Relaxed point defects in Ba3InScO5Cu2Te2 (I4mm)

Each is one defect in a periodic cell, named by the atoms that it adds and removes. Nearby atoms may have rearranged, and its site needn't be the most stable one. Unless it was free, the lattice is the bulk crystal's, which may come from another functional.

One O vacancy (Ba15Cu10In5O24Sc5Te10, charge +2), loosely relaxed in r2SCAN:
69
Lattice="8.5339 4.267 0 4.267 -8.5339 0 2.1335 2.1335 -14.5574" pbc="T T T"
Ba 8.489 -4.322 -14.483
Ba 8.475 -0.027 -14.471
Ba 12.858 0.015 -14.453
Ba 4.301 0.052 -14.48
Ba 8.534 4.262 -14.383
In 6.392 -6.402 -12.488
In 6.4 -2.134 -12.499
In 10.662 -2.12 -12.529
In 6.409 2.129 -12.5
In 10.675 2.116 -12.528
O 10.676 -4.265 -12.352
O 4.268 2.129 -12.354
O 6.394 -4.266 -12.305
O 12.794 -2.157 -12.291
O 4.269 -2.137 -12.298
O 8.533 -2.136 -12.316
O 6.406 -0.003 -12.305
O 10.673 -0.001 -12.256
O 8.54 2.156 -12.301
O 10.66 4.258 -12.35
Ba 8.55 -4.263 -10.582
Ba 4.267 -0.014 -10.568
Ba 8.547 0.007 -10.562
Ba 12.791 0 -10.541
Ba 8.533 4.265 -10.538
Te 6.427 -6.383 -8.844
Te 6.427 -2.136 -8.839
Te 10.671 -2.132 -8.802
Te 6.401 2.135 -8.796
Te 10.677 2.145 -8.808
Cu 6.493 -4.256 -7.285
Cu 10.617 -4.257 -7.262
Cu 12.837 -2.212 -7.308
Cu 4.298 -2.056 -7.306
Cu 8.546 -2.113 -7.278
Cu 2.138 0.037 -7.302
Cu 6.427 -0.027 -7.29
Cu 10.579 0.017 -7.27
Cu 8.547 2.035 -7.277
Cu 4.272 2.231 -7.276
Te 4.269 -4.269 -5.848
Te 4.259 0.049 -5.768
Te 8.549 4.22 -5.771
Te 8.539 -4.228 -5.666
Te 8.508 -0.035 -5.668
Ba 6.286 -2.163 -4.072
Ba 10.767 -2.117 -4.074
Ba 6.383 -6.416 -3.967
Ba 2.14 -2.126 -3.968
Ba 6.398 2.132 -3.985
O 4.304 -6.365 -2.303
O 6.503 -4.171 -2.299
O 10.558 -4.113 -2.334
O 4.224 -2.177 -2.305
O 6.508 -0.167 -2.329
O 10.566 -0.099 -2.308
O 2.13 -0.003 -2.23
O 4.321 2.037 -2.231
O 8.475 2.22 -2.228
Sc 8.546 -4.542 -1.98
Sc 4.257 -4.272 -1.989
Sc 4.27 -0.082 -1.977
Sc 8.52 0.265 -1.981
Sc 8.523 4.342 -1.975
O 4.262 -4.271 -0.053
O 8.559 -4.175 -0.074
O 8.521 -0.095 -0.074
O 12.761 -4.188 -0.038
O 4.305 -0.087 -0.044

One Te vacancy (Ba15Cu10In5O25Sc5Te9, charge +2), loosely relaxed in r2SCAN:
69
Lattice="8.5339 4.267 0 4.267 -8.5339 0 2.1335 2.1335 -14.5574" pbc="T T T"
Ba 8.526 -4.282 -14.541
In 6.402 -6.402 -12.529
In 6.418 -2.142 -12.532
In 10.664 -2.144 -12.507
In 6.396 2.14 -12.532
In 10.674 2.124 -12.54
O 6.411 -4.272 -12.269
O 4.28 -2.139 -12.315
O 12.803 -2.145 -12.272
O 6.407 0 -12.302
O 10.671 -0.005 -12.271
O 4.266 2.138 -12.286
O 8.536 2.136 -12.305
O 10.672 4.259 -12.309
O 10.66 -4.273 -12.241
O 8.538 -2.143 -12.242
Ba 4.269 -0.008 -10.651
Ba 8.534 -4.273 -10.553
Ba 8.54 0.013 -10.634
Ba 12.801 0.002 -10.638
Ba 8.543 4.253 -10.629
Te 6.396 -6.43 -8.795
Te 6.39 -2.14 -8.791
Te 10.674 -2.121 -8.791
Te 6.417 2.118 -8.764
Te 10.678 2.131 -8.835
Cu 5.831 -4.289 -7.577
Cu 11.243 -4.265 -7.576
Cu 8.529 -1.542 -7.571
Cu 4.259 1.574 -7.562
Cu 4.216 -2.132 -7.252
Cu 12.805 -2.154 -7.213
Cu 2.161 -0.066 -7.22
Cu 6.387 -0.035 -7.197
Cu 10.647 0.066 -7.241
Cu 8.616 2.157 -7.241
Te 4.246 -4.25 -5.643
Te 4.258 -0.014 -5.617
Te 8.542 0.025 -5.625
Te 8.553 4.254 -5.628
Ba 6.396 -6.396 -3.881
Ba 2.142 -2.138 -3.874
Ba 6.402 -2.126 -3.879
Ba 10.675 -2.136 -3.882
Ba 6.403 2.13 -3.868
O 4.27 -6.4 -2.276
O 6.427 -4.264 -2.31
O 10.651 -4.264 -2.298
O 8.536 -2.157 -2.304
O 6.403 -0.001 -2.271
O 4.269 2.155 -2.31
O 4.281 -2.127 -2.24
O 2.131 0.01 -2.248
O 10.681 -0.015 -2.241
O 8.533 2.126 -2.244
Sc 4.28 -4.271 -1.987
Sc 4.268 0.009 -1.985
Sc 8.538 -0.009 -1.99
Sc 8.534 4.271 -1.984
Sc 8.537 -4.271 -1.939
O 4.316 -4.288 -0.052
O 4.275 0.041 -0.05
O 8.531 -0.036 -0.057
O 8.527 -4.276 -0.023
O 12.786 -4.249 -0.049
Ba 2.138 -2.138 -0.026
Ba 6.382 -2.117 -0.008
Ba 10.677 -2.126 -0.004
Ba 6.428 2.124 -0.016

One Te vacancy (Ba15Cu10In5O25Sc5Te9, charge -1, atomic moments summing to 0.6 μB), loosely relaxed in r2SCAN:
69
Lattice="8.5339 4.267 0 4.267 -8.5339 0 2.1335 2.1335 -14.5574" pbc="T T T"
Ba 12.808 -0.008 -14.551
Ba 8.549 4.286 -14.554
Ba 8.522 -4.278 -14.535
Ba 4.256 0.013 -14.537
In 6.401 -2.105 -12.508
In 10.633 -2.129 -12.52
In 6.431 2.149 -12.52
In 10.666 2.12 -12.518
In 6.399 -6.393 -12.444
O 12.745 -2.114 -12.362
O 4.32 2.138 -12.351
O 6.404 -4.214 -12.322
O 4.267 -2.121 -12.264
O 6.405 0.01 -12.272
O 10.665 0.008 -12.262
O 10.661 4.228 -12.336
O 10.664 -4.257 -12.242
O 8.532 -2.136 -12.231
O 8.535 2.154 -12.244
Ba 8.5 -4.323 -10.562
Ba 4.241 0.046 -10.585
Ba 8.534 0.012 -10.554
Ba 12.827 -0.019 -10.579
Ba 8.564 4.346 -10.577
Te 6.398 -2.242 -8.79
Te 10.696 -2.079 -8.798
Te 6.38 2.118 -8.791
Te 10.661 2.286 -8.803
Cu 12.871 -2.214 -7.393
Cu 2.158 0.835 -7.362
Cu 4.217 2.118 -7.37
Cu 6.393 -5.187 -7.297
Cu 10.687 -4.235 -7.256
Cu 4.242 -2.14 -7.276
Cu 8.521 -2.088 -7.273
Cu 6.425 -0.102 -7.26
Cu 10.633 0.15 -7.266
Cu 8.558 2.04 -7.273
Te 4.3 -4.302 -5.815
Te 8.491 -4.271 -5.803
Te 4.232 0 -5.78
Te 8.591 4.23 -5.789
Te 8.536 -0.014 -5.679
Ba 6.383 -2.142 -3.958
Ba 6.388 -6.416 -3.925
Ba 10.691 -2.168 -3.94
Ba 2.143 -2.128 -3.928
Ba 6.406 2.152 -3.941
O 6.391 -4.266 -2.287
O 4.269 -2.131 -2.27
O 8.528 -2.144 -2.292
O 6.405 -0.001 -2.287
O 10.674 -0.009 -2.276
O 4.265 2.136 -2.283
O 4.271 -6.409 -2.239
O 10.668 -4.273 -2.227
O 2.135 -0.003 -2.228
O 8.542 2.133 -2.243
Sc 4.264 -4.269 -1.989
Sc 8.519 -4.267 -1.998
Sc 4.28 0.01 -1.997
Sc 8.538 -0.014 -2.008
Sc 8.537 4.261 -1.964
O 8.47 -4.258 -0.06
O 4.286 -4.238 -0.052
O 4.324 0.013 -0.059
O 8.524 -0.039 -0.064
Ba 6.398 -2.127 -0.041
O 0.006 0.003 -0.014

One Ba vacancy (Ba14Cu10In5O25Sc5Te10, charge -2), relaxed in r2SCAN:
69
Lattice="8.5339 4.267 0 4.267 -8.5339 0 2.1335 2.1335 -14.5574" pbc="T T T"
Ba 4.267 0.019 -14.531
Ba 8.529 -0.012 -14.518
Ba 12.816 -0.007 -14.52
Ba 8.516 4.277 -14.519
Ba 8.533 -4.263 -14.319
O 8.545 -1.997 -12.553
O 4.254 2.006 -12.554
In 6.413 -6.365 -12.464
O 10.793 -4.277 -12.544
O 6.269 -4.248 -12.547
In 10.65 -2.159 -12.466
In 6.431 -2.139 -12.468
In 6.37 2.149 -12.474
In 10.669 2.142 -12.486
O 4.266 -2.086 -12.245
O 12.797 -2.128 -12.179
O 6.403 0.007 -12.168
O 10.709 0.01 -12.241
O 8.537 2.1 -12.249
O 10.628 4.271 -12.236
Ba 4.258 0.031 -10.575
Ba 8.553 -0.016 -10.579
Ba 12.831 0.025 -10.578
Ba 8.505 4.252 -10.579
Te 6.438 -6.323 -8.898
Te 6.485 -2.176 -8.881
Te 10.636 -2.188 -8.893
Te 6.332 2.174 -8.848
Te 10.681 2.146 -8.731
Cu 12.808 -2.163 -7.374
Cu 6.394 -0.021 -7.369
Cu 6.419 -4.254 -7.278
Cu 10.639 -4.257 -7.281
Cu 8.576 -2.185 -7.277
Cu 4.426 -2.136 -7.285
Cu 10.677 -0.123 -7.294
Cu 2.107 0.148 -7.293
Cu 4.216 2.104 -7.274
Cu 8.431 2.092 -7.285
Te 4.272 -4.3 -5.755
Te 8.519 -0.026 -5.753
Te 8.524 -4.292 -5.708
Te 4.265 -0.006 -5.741
Te 8.525 4.271 -5.749
Ba 2.126 -2.136 -3.942
Ba 6.398 -2.138 -3.925
Ba 10.66 -2.132 -3.925
Ba 6.398 2.124 -3.928
Ba 6.4 -6.412 -3.83
O 10.667 -4.27 -2.312
O 4.261 -2.135 -2.323
O 8.528 -2.127 -2.279
O 6.405 0 -2.278
O 10.659 -0.001 -2.287
O 8.534 2.127 -2.29
O 4.246 -6.395 -2.212
O 6.403 -4.251 -2.208
O 2.125 -0.021 -2.212
O 4.284 2.127 -2.211
Sc 4.256 -4.252 -1.953
Sc 8.548 -4.259 -1.956
Sc 4.272 -0.017 -1.961
Sc 8.533 -0.001 -1.974
Sc 8.515 4.26 -1.951
O 8.658 -4.184 -0.027
O 4.183 -4.13 -0.027
O 4.347 -0.125 -0.034
O 8.538 0.008 -0.027
O 8.406 4.186 -0.025

One Cu vacancy (Ba15Cu9In5O25Sc5Te10, charge -1), relaxed in r2SCAN:
69
Lattice="8.5339 4.267 0 4.267 -8.5339 0 2.1335 2.1335 -14.5574" pbc="T T T"
In 6.406 -6.404 -12.504
In 6.396 -2.132 -12.509
In 10.668 -2.132 -12.523
In 6.403 2.14 -12.523
In 10.662 2.123 -12.522
O 6.399 -4.267 -12.292
O 10.672 -4.263 -12.283
O 4.261 -2.134 -12.301
O 8.534 -2.136 -12.303
O 12.803 -2.136 -12.307
O 6.396 0.006 -12.32
O 10.667 -0.004 -12.268
O 4.273 2.135 -12.29
O 8.532 2.133 -12.276
O 10.671 4.257 -12.319
Ba 8.528 -4.269 -10.573
Ba 4.267 -0.001 -10.57
Ba 8.519 -0.008 -10.576
Ba 12.811 -0.005 -10.57
Ba 8.553 4.274 -10.576
Te 6.407 -6.374 -8.821
Te 6.405 -2.167 -8.824
Te 10.673 -2.137 -8.836
Te 6.411 2.131 -8.82
Te 10.665 2.126 -8.82
Cu 10.64 -4.258 -7.259
Cu 12.809 -2.158 -7.276
Cu 4.284 -2.111 -7.272
Cu 8.535 -2.12 -7.274
Cu 6.352 -0.054 -7.296
Cu 2.145 0.036 -7.297
Cu 10.672 -0.02 -7.253
Cu 4.278 2.128 -7.273
Cu 8.534 2.131 -7.272
Te 4.289 -4.27 -5.763
Te 8.498 -4.265 -5.755
Te 4.255 0.005 -5.711
Te 8.504 0.006 -5.734
Te 8.54 4.256 -5.73
Ba 6.399 -6.385 -3.959
Ba 6.392 -2.147 -3.961
Ba 10.663 -2.134 -3.965
Ba 2.135 -2.154 -3.94
Ba 6.39 2.149 -3.95
O 4.268 -6.404 -2.256
O 8.527 -2.134 -2.272
O 2.134 0.003 -2.257
O 6.394 0 -2.262
O 4.266 2.139 -2.261
O 8.53 2.13 -2.25
O 6.396 -4.266 -2.246
O 10.674 -4.267 -2.232
O 4.264 -2.137 -2.249
O 10.659 -0.007 -2.237
Sc 4.258 -4.273 -1.997
Sc 8.536 -4.261 -2.004
Sc 4.263 0.004 -1.999
Sc 8.525 -0.009 -1.996
Sc 8.54 4.266 -1.988
O 8.534 -4.257 -0.056
O 4.273 0.016 -0.054
O 8.515 -0.02 -0.052
Ba 6.394 -6.395 -0.023
O 4.269 -4.278 -0.048
Ba 2.129 -2.139 -0.017
Ba 6.387 -2.145 -0.035
Ba 10.675 -2.138 -0.035
O 0.018 0.006 -0.043
Ba 6.407 2.14 -0.027

One Sc vacancy (Ba15Cu10In5O25Sc4Te10, charge -3), loosely relaxed in r2SCAN:
69
Lattice="8.5339 4.267 0 4.267 -8.5339 0 2.1335 2.1335 -14.5574" pbc="T T T"
Ba 4.267 0 -14.554
O 10.66 -2.132 -14.515
In 10.652 2.158 -12.551
In 6.426 -6.378 -12.543
In 6.387 -2.147 -12.541
In 10.669 -2.131 -12.474
In 6.42 2.118 -12.543
O 6.407 -4.262 -12.167
O 10.679 -4.284 -12.225
O 4.259 -2.094 -12.206
O 8.519 -2.137 -12.224
O 12.824 -2.122 -12.245
O 6.376 -0.008 -12.193
O 10.672 0.025 -12.238
O 4.282 2.107 -12.182
O 8.539 2.136 -12.181
O 10.702 4.28 -12.193
Ba 8.542 -4.279 -10.614
Ba 4.268 -0.002 -10.565
Ba 8.535 0.012 -10.631
Ba 12.806 0.031 -10.632
Ba 8.558 4.263 -10.631
Te 10.692 -2.126 -8.852
Te 6.394 -6.379 -8.819
Te 6.433 -2.127 -8.824
Te 6.416 2.131 -8.812
Te 10.671 2.134 -8.759
Cu 10.772 -4.253 -7.295
Cu 6.256 -4.241 -7.275
Cu 4.321 -2.195 -7.26
Cu 12.804 -2.164 -7.271
Cu 8.585 -1.977 -7.283
Cu 6.387 -0.017 -7.269
Cu 2.177 0.053 -7.254
Cu 4.274 1.995 -7.285
Cu 10.599 -0.033 -7.249
Cu 8.514 2.172 -7.234
Te 8.524 -4.26 -5.915
Te 4.203 -4.318 -5.705
Te 4.293 -0.056 -5.706
Te 8.483 0.043 -5.69
Te 8.565 4.297 -5.704
Ba 2.126 -2.136 -3.932
Ba 6.506 -6.298 -3.847
Ba 6.491 -2.251 -3.839
Ba 10.548 -2.242 -3.836
Ba 6.292 2.248 -3.838
O 4.264 -6.404 -2.267
O 4.242 -2.174 -2.335
O 2.166 -0.019 -2.339
O 6.393 0 -2.269
O 10.626 0.016 -2.332
O 8.546 2.168 -2.342
O 6.17 -4.276 -2.248
O 10.887 -4.264 -2.231
O 8.523 -1.913 -2.244
O 4.266 1.908 -2.244
Sc 4.177 -4.297 -1.993
Sc 4.286 -0.086 -1.993
Sc 8.503 0.081 -1.997
Sc 8.616 4.29 -1.992
Ba 6.635 -6.209 -0.268
Ba 6.586 -2.375 -0.275
Ba 10.42 -2.323 -0.265
Ba 6.204 2.376 -0.268
O 4.23 -4.175 -0.036
O 0.064 -0.094 -0.036
O 4.171 -0.051 -0.036
O 8.629 0.057 -0.042

One In vacancy (Ba15Cu10In4O25Sc5Te10, charge -3), loosely relaxed in r2SCAN:
69
Lattice="8.5339 4.267 0 4.267 -8.5339 0 2.1335 2.1335 -14.5574" pbc="T T T"
Ba 8.327 -4.454 -14.364
Ba 12.993 -0.199 -14.36
Ba 4.072 0.213 -14.368
Ba 8.741 4.466 -14.364
In 6.397 -2.054 -12.537
In 10.592 -2.132 -12.538
In 6.474 2.145 -12.538
In 10.672 2.064 -12.533
O 6.411 -4.102 -12.364
O 12.641 -2.115 -12.376
O 4.425 2.129 -12.373
O 10.655 4.115 -12.374
O 10.667 -4.261 -12.283
O 4.268 -2.124 -12.288
O 8.539 -2.117 -12.186
O 6.411 0 -12.187
O 10.661 0.01 -12.176
O 8.528 2.126 -12.191
Ba 8.427 -4.385 -10.702
Ba 12.921 -0.101 -10.702
Ba 4.147 0.117 -10.705
Ba 8.643 4.397 -10.709
Ba 8.536 0.006 -10.553
Te 10.623 -2.165 -8.852
Te 6.353 -2.076 -8.856
Te 10.713 2.103 -8.846
Te 6.46 2.182 -8.85
Te 6.399 -6.395 -8.631
Cu 10.671 -4.249 -7.271
Cu 8.462 -2.168 -7.289
Cu 4.265 -2.121 -7.268
Cu 10.697 -0.058 -7.286
Cu 6.353 0.063 -7.278
Cu 4.42 2.097 -7.253
Cu 8.611 2.176 -7.273
Cu 6.423 -4.116 -7.245
Cu 12.668 -2.153 -7.226
Cu 2.087 -0.116 -7.218
Te 8.533 0.005 -5.763
Te 4.257 -4.262 -5.709
Te 8.55 -4.28 -5.708
Te 4.252 -0.005 -5.693
Te 8.508 4.254 -5.667
Ba 6.403 -2.134 -3.978
Ba 6.398 -6.387 -3.906
Ba 2.134 -2.139 -3.888
Ba 10.649 -2.129 -3.893
Ba 6.398 2.111 -3.888
O 4.264 -6.378 -2.291
O 10.644 -4.27 -2.276
O 6.392 -4.235 -2.347
O 4.293 -2.128 -2.341
O 8.501 -2.139 -2.343
O 2.15 0.002 -2.282
O 6.406 -0.036 -2.335
O 10.663 -0.002 -2.309
O 4.263 2.133 -2.32
O 8.529 2.11 -2.273
Sc 8.529 4.272 -2.058
Sc 8.508 -4.283 -1.991
Sc 4.252 -4.242 -1.992
Sc 4.284 0.015 -1.992
Sc 8.547 -0.028 -1.98
O 8.534 4.276 -0.168
O 4.379 -4.194 -0.072
O 8.45 -4.161 -0.072
Ba 6.395 -2.13 -0.134
O 4.342 -0.102 -0.072
O 8.431 -0.09 -0.064

One interstitial O atom (Ba15Cu10In5O26Sc5Te10, charge -2), relaxed in r2SCAN:
71
Lattice="8.5339 4.267 0 4.267 -8.5339 0 2.1335 2.1335 -14.5574" pbc="T T T"
In 6.42 2.129 -12.667
In 6.353 -6.449 -12.559
O 10.657 -4.192 -12.594
In 10.659 -2.086 -12.56
O 6.442 -0.092 -12.612
O 4.198 2.099 -12.623
O 8.637 2.148 -12.601
In 10.742 2.171 -12.556
In 6.451 -2.203 -12.536
O 10.672 0.032 -12.262
O 6.437 -4.319 -12.226
O 12.781 -2.156 -12.224
O 4.319 -2.123 -12.243
O 8.557 -2.136 -12.199
O 10.693 4.262 -12.159
O 6.411 2.118 -10.661
Ba 8.722 -4.466 -10.628
Ba 12.813 -0.005 -10.602
Ba 4.47 0.164 -10.609
Ba 8.39 0.19 -10.63
Ba 8.371 4.086 -10.623
Te 6.341 -6.453 -8.874
Te 6.488 -2.205 -8.883
Te 10.621 -2.078 -8.87
Te 10.767 2.187 -8.847
Te 6.411 2.119 -7.899
Cu 6.447 -4.357 -7.286
Cu 12.71 -2.216 -7.282
Cu 4.429 -2.13 -7.275
Cu 8.544 -2.105 -7.253
Cu 2.118 0.023 -7.254
Cu 10.609 0.064 -7.281
Cu 10.664 -3.937 -7.079
Cu 6.409 -0.363 -7.068
Cu 3.923 2.14 -7.066
Cu 8.902 2.152 -7.06
Te 4.274 -4.29 -5.778
Te 8.472 -4.191 -5.62
Te 4.2 -0.08 -5.619
Te 8.597 -0.063 -5.605
Te 8.611 4.327 -5.601
Ba 6.402 2.133 -4.074
Ba 6.419 -6.384 -3.906
Ba 2.15 -2.172 -3.904
Ba 6.377 -2.135 -3.902
Ba 10.705 -2.144 -3.944
O 4.282 -6.426 -2.296
O 6.408 -4.269 -2.269
O 10.66 -4.274 -2.344
O 8.553 -2.118 -2.29
O 6.424 0.002 -2.273
O 10.71 -0.025 -2.289
O 4.284 2.14 -2.281
O 8.535 2.124 -2.338
O 4.276 -2.165 -2.22
O 2.133 -0.013 -2.229
Sc 4.281 0.001 -2.065
Sc 4.292 -4.308 -1.99
Sc 8.549 -4.246 -2.037
Sc 8.563 0.005 -2.035
Sc 8.518 4.235 -2.034
O 4.304 0.012 -0.154
O 4.291 -4.462 -0.069
O 12.625 -4.306 -0.1
O 8.568 -4.127 -0.103
Ba 10.677 -2.139 -0.072
O 8.701 0.034 -0.1
Ba 6.361 2.118 -0.07
Ba 6.417 -6.462 -0.016
Ba 2.201 -2.132 -0.019
Ba 6.421 -2.098 -0.011

One interstitial O atom (Ba15Cu10In5O26Sc5Te10, charge -1, atomic moments summing to 0.7 μB), loosely relaxed in r2SCAN:
71
Lattice="8.5339 4.267 0 4.267 -8.5339 0 2.1335 2.1335 -14.5574" pbc="T T T"
In 6.368 -6.439 -12.556
In 10.663 -2.096 -12.554
O 4.223 2.107 -12.553
In 6.418 2.126 -12.597
In 10.731 2.16 -12.559
O 10.664 -4.216 -12.531
In 6.447 -2.188 -12.541
O 6.441 -0.067 -12.543
O 8.612 2.144 -12.533
O 4.315 -2.124 -12.254
O 10.673 0.026 -12.256
O 6.438 -4.309 -12.237
O 12.788 -2.154 -12.236
O 8.557 -2.137 -12.207
O 10.688 4.26 -12.188
Ba 8.69 -4.405 -10.632
Ba 12.817 0.002 -10.601
Ba 4.432 0.118 -10.624
Ba 8.428 0.136 -10.634
Ba 8.411 4.133 -10.625
O 6.411 2.117 -10.518
Te 6.357 -6.44 -8.897
Te 6.491 -2.194 -8.88
Te 10.648 -2.078 -8.881
Te 10.765 2.175 -8.85
Te 6.41 2.144 -8.101
Cu 6.433 -4.355 -7.287
Cu 12.759 -2.2 -7.289
Cu 4.427 -2.136 -7.278
Cu 8.566 -2.095 -7.268
Cu 2.124 0.033 -7.274
Cu 10.599 0.06 -7.282
Cu 10.662 -3.943 -7.102
Cu 6.389 -0.294 -7.111
Cu 3.963 2.112 -7.116
Cu 8.845 2.123 -7.118
Te 4.268 -4.288 -5.774
Te 8.491 -4.225 -5.667
Te 4.217 -0.055 -5.655
Te 8.582 4.284 -5.654
Te 8.562 -0.042 -5.635
Ba 6.4 2.121 -3.979
Ba 6.411 -6.401 -3.903
Ba 2.147 -2.165 -3.903
Ba 6.386 -2.14 -3.902
Ba 10.695 -2.14 -3.936
O 4.278 -6.424 -2.296
O 6.409 -4.275 -2.287
O 10.664 -4.275 -2.328
O 8.551 -2.127 -2.299
O 6.418 -0.004 -2.268
O 10.701 -0.023 -2.291
O 4.28 2.133 -2.271
O 8.539 2.122 -2.325
O 4.275 -2.159 -2.238
O 2.137 -0.016 -2.24
Sc 4.289 -4.301 -1.996
Sc 8.543 -4.252 -2.026
Sc 4.279 -0.007 -2.035
Sc 8.56 -0.002 -2.032
Sc 8.526 4.24 -2.027
O 4.297 -4.415 -0.069
O 12.67 -4.299 -0.091
O 8.556 -4.158 -0.089
Ba 10.68 -2.142 -0.073
O 4.296 0.002 -0.117
O 8.667 0.018 -0.094
Ba 6.425 -6.458 -0.02
Ba 2.198 -2.131 -0.013
Ba 6.41 -2.1 -0.017
Ba 6.365 2.112 -0.043

One interstitial Te atom (Ba15Cu10In5O25Sc5Te11, charge -2), loosely relaxed in r2SCAN:
71
Lattice="8.5339 4.267 0 4.267 -8.5339 0 2.1335 2.1335 -14.5574" pbc="T T T"
In 6.38 -6.365 -12.595
O 10.718 -4.163 -12.562
In 6.376 -2.173 -12.556
In 10.702 -2.092 -12.605
O 6.373 -0.098 -12.555
In 6.415 2.135 -12.593
O 8.641 2.104 -12.633
In 10.712 2.108 -12.604
O 4.183 2.17 -12.549
O 8.544 -2.138 -12.385
O 10.682 4.27 -12.39
O 12.829 -2.072 -12.262
O 6.367 -4.252 -12.186
O 4.249 -2.172 -12.197
O 10.717 -0.013 -12.219
Ba 8.517 -4.212 -10.691
Ba 8.596 -0.068 -10.702
Ba 4.217 -0.027 -10.691
Ba 8.605 4.324 -10.737
Ba 12.797 0.004 -10.526
Te 6.429 2.14 -9.909
Te 6.439 -6.41 -8.796
Te 10.663 -2.158 -8.753
Te 6.413 -2.094 -8.783
Te 10.628 2.171 -8.778
Cu 6.484 -4.255 -7.221
Cu 12.826 -2.256 -7.215
Cu 8.523 -2.114 -7.172
Cu 4.27 -2.028 -7.224
Cu 2.128 0.03 -7.174
Cu 10.563 0.03 -7.199
Te 6.372 2.129 -7.106
Cu 10.667 -3.84 -6.818
Cu 6.375 -0.434 -6.818
Cu 3.79 2.149 -6.819
Cu 8.973 2.106 -6.813
Te 4.267 -4.27 -5.764
Te 8.424 -4.144 -5.455
Te 8.661 4.341 -5.454
Te 4.137 -0.094 -5.44
Te 8.61 -0.121 -5.443
Ba 10.719 -2.14 -3.894
Ba 6.419 -6.353 -3.83
Ba 2.12 -2.195 -3.825
Ba 6.333 -2.12 -3.818
Ba 6.394 2.124 -3.838
O 4.284 -6.402 -2.273
O 10.663 -4.252 -2.278
O 8.539 -2.123 -2.29
O 10.7 -0.037 -2.278
O 6.384 -4.25 -2.194
O 2.125 -0.006 -2.185
O 6.404 -0.005 -2.158
O 4.257 2.149 -2.176
O 8.539 2.125 -2.21
O 4.243 -2.16 -2.145
Sc 4.257 -4.302 -1.962
Sc 8.543 -4.218 -2.026
Sc 4.241 0 -1.999
Sc 8.567 -0.034 -2.022
Sc 8.534 4.271 -2.021
O 4.202 -4.46 -0.059
O 12.672 -4.205 -0.105
O 8.577 -4.084 -0.109
Ba 10.676 -2.149 -0.062
O 8.744 -0.069 -0.109
O 4.235 0.01 -0.094
Ba 6.45 -6.412 -0.009
Ba 2.141 -2.089 -0.007
Ba 6.362 -2.122 -0.018
Ba 6.395 2.087 -0.038

One interstitial Te atom (Ba15Cu10In5O25Sc5Te11, charge -1, atomic moments summing to 0.7 μB), loosely relaxed in r2SCAN:
71
Lattice="8.5339 4.267 0 4.267 -8.5339 0 2.1335 2.1335 -14.5574" pbc="T T T"
In 6.388 -6.364 -12.59
In 6.375 -2.156 -12.553
In 10.703 -2.109 -12.603
In 6.409 2.135 -12.62
O 8.613 2.107 -12.576
In 10.699 2.11 -12.597
O 10.715 -4.191 -12.523
O 6.379 -0.069 -12.527
O 4.206 2.171 -12.52
O 8.544 -2.137 -12.369
O 10.682 4.272 -12.369
O 12.827 -2.079 -12.253
O 6.371 -4.25 -12.194
O 4.25 -2.164 -12.198
O 10.715 -0.015 -12.232
Ba 8.502 -4.207 -10.671
Ba 8.611 -0.073 -10.683
Ba 4.216 -0.036 -10.666
Ba 8.615 4.342 -10.7
Ba 12.801 0.004 -10.522
Te 6.445 2.129 -9.912
Te 6.441 -6.396 -8.788
Te 6.418 -2.085 -8.781
Te 10.629 2.158 -8.765
Te 10.668 -2.171 -8.749
Cu 6.479 -4.243 -7.217
Cu 12.826 -2.243 -7.221
Cu 8.531 -2.111 -7.182
Cu 4.28 -2.033 -7.221
Cu 2.127 0.029 -7.186
Cu 10.579 0.016 -7.202
Te 6.362 2.127 -7.206
Cu 10.667 -3.839 -6.804
Cu 6.385 -0.434 -6.816
Cu 3.773 2.145 -6.81
Cu 8.979 2.106 -6.8
Te 4.267 -4.266 -5.764
Te 8.427 -4.149 -5.474
Te 4.147 -0.094 -5.463
Te 8.606 -0.115 -5.469
Te 8.651 4.344 -5.481
Ba 10.724 -2.141 -3.881
Ba 6.399 2.127 -3.854
Ba 6.401 -6.349 -3.827
Ba 2.127 -2.192 -3.827
Ba 6.334 -2.131 -3.821
O 4.278 -6.402 -2.256
O 10.665 -4.263 -2.286
O 8.538 -2.128 -2.276
O 10.691 -0.032 -2.263
O 6.385 -4.252 -2.189
O 4.245 -2.158 -2.154
O 2.122 -0.006 -2.192
O 6.403 -0.002 -2.188
O 4.263 2.145 -2.212
O 8.533 2.126 -2.225
Sc 4.256 -4.298 -1.956
Sc 8.544 -4.23 -2.027
Sc 4.242 0.001 -2.018
Sc 8.558 -0.03 -2.02
Sc 8.531 4.269 -2.018
O 12.684 -4.214 -0.094
O 8.587 -4.129 -0.103
Ba 10.672 -2.147 -0.068
O 8.703 -0.061 -0.097
O 4.245 0.019 -0.109
Ba 6.396 2.093 -0.054
Ba 6.445 -6.404 -0.03
O 4.203 -4.433 -0.048
Ba 2.135 -2.094 -0.022
Ba 6.368 -2.125 -0.029
